Relaxed structures from a DFT study of interstitial H next to interstitial H in SiO2 (P3221)

They can include metastable forms, forms that only their symmetry keeps from distorting, and reference structures, such as a clean host or a free molecule. Many lattices were held, and may come from another functional. Learned potentials proposed many of the starting structures, and made any amorphous part.

A supercell with the defect (2 H, 48 O and 24 Si atoms), relaxed in r2SCAN:
74
Lattice="0 -8.5203 -5.416 0 8.5203 -5.416 9.8384 0 -5.416" pbc="T T T"
O 8.119 0.617 -13.803
O 6.238 -1.142 -13.267
O 8.755 3.111 -13.265
Si 9.7 4.282 -12.682
Si 9.697 -4.276 -12.597
Si 7.183 0.003 -12.64
O 8.752 -3.105 -12.015
O 6.236 1.146 -12.012
O 8.771 5.444 -12.046
O 3.244 -0.618 -11.47
O 8.12 -0.609 -11.476
O 5.691 3.642 -11.451
Si 3.778 -1.994 -10.819
Si 8.678 -1.984 -10.849
Si 6.186 2.238 -10.824
Si 8.698 6.532 -10.843
O 7.699 -6.008 -10.19
O 5.235 -1.75 -10.171
O 7.637 2.417 -10.162
O 2.747 2.508 -10.173
H 8.694 4.259 -9.938
H 9.426 4.264 -9.928
O 7.698 -2.507 -9.675
O 5.191 1.737 -9.661
O 7.637 6.106 -9.701
O 2.784 -2.497 -9.646
O 0.301 1.71 -9.64
Si 8.678 -6.529 -9.015
Si 1.326 -2.285 -8.992
Si 6.247 -2.261 -9.017
Si 3.744 1.999 -9.012
Si 8.698 1.993 -9.019
Si 6.186 6.287 -9.038
O 5.731 -3.647 -8.374
O 3.221 0.612 -8.387
O 8.23 0.585 -8.391
O 5.69 4.883 -8.412
O 0.876 -3.666 -8.286
O 3.851 -5.404 -7.879
O 1.347 -1.141 -7.855
O 6.336 -1.15 -7.846
O 3.831 3.115 -7.847
O 8.768 3.082 -7.818
Si 4.778 -4.261 -7.222
Si 2.285 0.002 -7.224
Si 7.279 0.002 -7.224
Si 4.776 4.265 -7.225
O 1.377 -7.374 -6.576
O 3.833 -3.11 -6.601
O 1.347 1.144 -6.59
O 6.336 1.154 -6.602
O 3.849 5.408 -6.568
O 0.878 3.67 -6.161
O 3.224 -0.606 -6.062
O 8.229 -0.581 -6.055
O 5.729 3.651 -6.074
O 0.742 -4.888 -5.981
Si 1.327 2.288 -5.455
Si 1.29 -6.28 -5.388
Si 3.747 -1.993 -5.437
Si 6.248 2.265 -5.431
O 0.301 -1.708 -4.808
O 5.192 -1.731 -4.786
O 2.785 2.499 -4.8
O 0.311 6.694 -4.746
O 2.749 -2.502 -4.276
O 0.311 1.831 -4.284
O 5.237 1.754 -4.276
Si 1.292 -2.236 -3.645
Si 3.779 1.997 -3.628
O 0.747 -3.628 -3.049
O 3.247 0.621 -2.976
O 1.377 -1.141 -2.456
Si 2.315 0.002 -1.808

A supercell with the defect (2 H, 48 O and 24 Si atoms), relaxed in HSE06:
74
Lattice="0 -8.5203 -5.416 0 8.5203 -5.416 9.8384 0 -5.416" pbc="T T T"
O 8.132 0.627 -13.794
O 6.257 -1.133 -13.277
O 8.762 3.12 -13.277
Si 9.706 4.28 -12.681
Si 9.703 -4.276 -12.598
Si 7.199 0.003 -12.64
O 8.76 -3.116 -12.002
O 6.257 1.138 -12.002
O 8.78 5.437 -12.043
O 3.251 -0.631 -11.481
O 8.133 -0.621 -11.486
O 5.695 3.63 -11.462
Si 3.773 -2.002 -10.819
Si 8.675 -1.992 -10.846
Si 6.186 2.234 -10.825
Si 8.693 6.524 -10.846
O 7.684 -6.01 -10.178
O 5.218 -1.753 -10.158
O 2.735 2.508 -10.161
O 7.623 2.429 -10.145
H 8.688 4.262 -9.94
H 9.422 4.265 -9.934
O 2.766 -2.499 -9.661
O 7.683 -2.505 -9.685
O 0.289 1.714 -9.654
O 5.178 1.734 -9.677
O 7.623 6.097 -9.719
Si 8.676 -6.523 -9.017
Si 1.319 -2.277 -8.994
Si 6.241 -2.255 -9.016
Si 3.744 2.004 -9.013
Si 8.693 2.001 -9.018
Si 6.186 6.291 -9.038
O 5.735 -3.636 -8.364
O 3.229 0.623 -8.377
O 8.227 0.599 -8.383
O 5.695 4.895 -8.401
O 0.871 -3.652 -8.282
O 3.858 -5.394 -7.888
O 1.359 -1.132 -7.866
O 6.339 -1.14 -7.856
O 3.843 3.123 -7.858
O 8.777 3.087 -7.821
Si 4.785 -4.261 -7.221
Si 2.295 0.002 -7.224
Si 7.281 0.002 -7.224
Si 4.785 4.265 -7.226
O 1.389 -7.384 -6.566
O 3.844 -3.119 -6.589
O 1.358 1.134 -6.58
O 6.34 1.145 -6.591
O 3.858 5.396 -6.558
O 0.874 3.655 -6.165
O 3.231 -0.618 -6.072
O 8.228 -0.595 -6.066
O 5.735 3.64 -6.084
O 0.753 -4.897 -5.996
Si 1.32 2.28 -5.452
Si 1.29 -6.285 -5.39
Si 3.745 -1.999 -5.435
Si 6.242 2.26 -5.43
O 0.288 -1.711 -4.793
O 5.178 -1.729 -4.769
O 2.767 2.5 -4.785
O 0.294 6.699 -4.736
O 2.736 -2.503 -4.287
O 0.294 1.826 -4.295
O 5.22 1.757 -4.287
Si 1.29 -2.232 -3.642
Si 3.774 2.004 -3.626
O 0.756 -3.62 -3.036
O 3.254 0.633 -2.965
O 1.388 -1.133 -2.466
Si 2.324 0.001 -1.807

A supercell with the defect (2 H, 48 O and 24 Si atoms), relaxed in PBEsol:
74
Lattice="0 -8.5203 -5.416 0 8.5203 -5.416 9.8384 0 -5.416" pbc="T T T"
O 8.11 0.59 -13.823
O 6.212 -1.157 -13.244
O 8.744 3.087 -13.24
Si 9.691 4.279 -12.68
Si 9.689 -4.274 -12.598
Si 7.167 0.003 -12.64
O 8.746 5.445 -12.057
O 8.741 -3.082 -12.039
O 6.212 1.163 -12.035
O 3.242 -0.595 -11.453
O 8.11 -0.585 -11.456
O 5.682 3.667 -11.433
Si 8.682 -1.973 -10.851
Si 3.784 -1.985 -10.819
Si 6.184 2.247 -10.828
Si 8.702 6.528 -10.838
O 7.721 -5.995 -10.201
O 5.258 -1.738 -10.191
O 7.655 2.426 -10.189
O 2.763 2.521 -10.188
H 8.693 4.26 -9.935
H 9.448 4.262 -9.931
O 7.72 -2.521 -9.662
O 7.653 6.099 -9.674
O 2.809 -2.502 -9.625
O 0.32 1.691 -9.623
O 5.208 1.727 -9.645
Si 8.683 -6.542 -9.012
Si 1.335 -2.294 -8.989
Si 6.255 -2.267 -9.019
Si 3.746 1.992 -9.012
Si 8.702 1.997 -9.024
Si 6.183 6.279 -9.035
O 5.727 -3.665 -8.392
O 3.215 0.588 -8.407
O 8.234 0.573 -8.407
O 5.68 4.86 -8.43
O 0.888 -3.692 -8.296
O 3.833 -5.417 -7.862
O 1.327 -1.154 -7.836
O 6.327 -1.16 -7.832
O 3.812 3.098 -7.825
O 8.744 3.08 -7.805
Si 4.767 -4.257 -7.224
Si 2.274 0.004 -7.223
Si 7.28 0.002 -7.224
Si 4.766 4.263 -7.223
O 1.362 -7.359 -6.596
O 3.813 -3.093 -6.622
O 1.328 1.161 -6.609
O 6.328 1.165 -6.617
O 3.83 5.42 -6.584
O 0.889 3.698 -6.149
O 5.727 3.67 -6.055
O 0.729 -4.87 -5.959
O 3.217 -0.581 -6.042
O 8.233 -0.569 -6.04
Si 1.335 2.3 -5.455
Si 1.291 -6.275 -5.387
Si 3.746 -1.985 -5.437
Si 6.256 2.271 -5.429
O 0.32 -1.688 -4.825
O 5.209 -1.721 -4.803
O 2.81 2.508 -4.82
O 0.333 6.693 -4.762
O 2.764 -2.514 -4.26
O 5.26 1.742 -4.258
O 0.334 1.833 -4.266
Si 1.291 -2.24 -3.645
Si 3.786 1.99 -3.628
O 0.731 -3.646 -3.071
O 3.244 0.599 -2.995
O 1.361 -1.155 -2.437
Si 2.307 0.003 -1.808

A supercell with the defect (2 H, 48 O and 24 Si atoms), relaxed in RPBE:
74
Lattice="0 -8.5203 -5.416 0 8.5203 -5.416 9.8384 0 -5.416" pbc="T T T"
O 8.108 0.576 -13.833
O 6.192 -1.163 -13.229
O 8.725 3.083 -13.227
Si 9.683 4.281 -12.68
Si 9.683 -4.276 -12.599
Si 7.159 0.003 -12.639
O 8.725 -3.077 -12.052
O 8.734 5.458 -12.063
O 6.193 1.169 -12.048
O 3.24 -0.575 -11.44
O 8.11 -0.57 -11.447
O 5.689 3.682 -11.421
Si 8.685 -1.969 -10.853
Si 3.788 -1.978 -10.822
Si 6.189 2.248 -10.829
Si 8.708 6.545 -10.838
O 7.733 -5.987 -10.212
O 5.272 -1.729 -10.202
O 7.673 2.412 -10.207
O 2.779 2.526 -10.202
H 8.686 4.263 -9.931
H 9.42 4.264 -9.929
O 7.733 -2.528 -9.651
O 7.673 6.115 -9.655
O 2.825 -2.512 -9.618
O 0.333 1.688 -9.61
O 5.225 1.72 -9.632
Si 8.684 -6.545 -9.011
Si 1.341 -2.297 -8.991
Si 6.256 -2.273 -9.019
Si 3.751 1.987 -9.012
Si 8.708 1.981 -9.025
Si 6.188 6.278 -9.033
O 5.726 -3.684 -8.405
O 8.231 0.55 -8.418
O 3.219 0.574 -8.416
O 5.689 4.844 -8.441
O 0.892 -3.705 -8.303
O 3.82 -5.429 -7.845
O 1.317 -1.16 -7.827
O 6.308 -1.171 -7.817
O 3.8 3.094 -7.817
O 8.734 3.068 -7.799
Si 4.763 -4.26 -7.222
Si 2.271 0.004 -7.223
Si 7.267 0.002 -7.224
Si 4.762 4.266 -7.226
O 1.344 -7.35 -6.607
O 3.802 -3.088 -6.63
O 1.317 1.167 -6.619
O 6.308 1.176 -6.631
O 3.819 5.435 -6.602
O 0.891 3.711 -6.143
O 3.22 -0.567 -6.031
O 8.232 -0.544 -6.029
O 5.725 3.689 -6.042
O 0.729 -4.854 -5.948
Si 1.341 2.304 -5.455
Si 1.294 -6.269 -5.386
Si 3.751 -1.98 -5.435
Si 6.256 2.278 -5.429
O 0.334 -1.683 -4.837
O 5.225 -1.713 -4.814
O 2.826 2.519 -4.829
O 0.352 6.708 -4.777
O 0.353 1.819 -4.253
O 2.779 -2.521 -4.246
O 5.272 1.733 -4.246
Si 1.294 -2.247 -3.645
Si 3.789 1.984 -3.626
O 0.729 -3.661 -3.083
O 3.239 0.582 -3.008
O 1.345 -1.165 -2.424
Si 2.298 0.003 -1.808
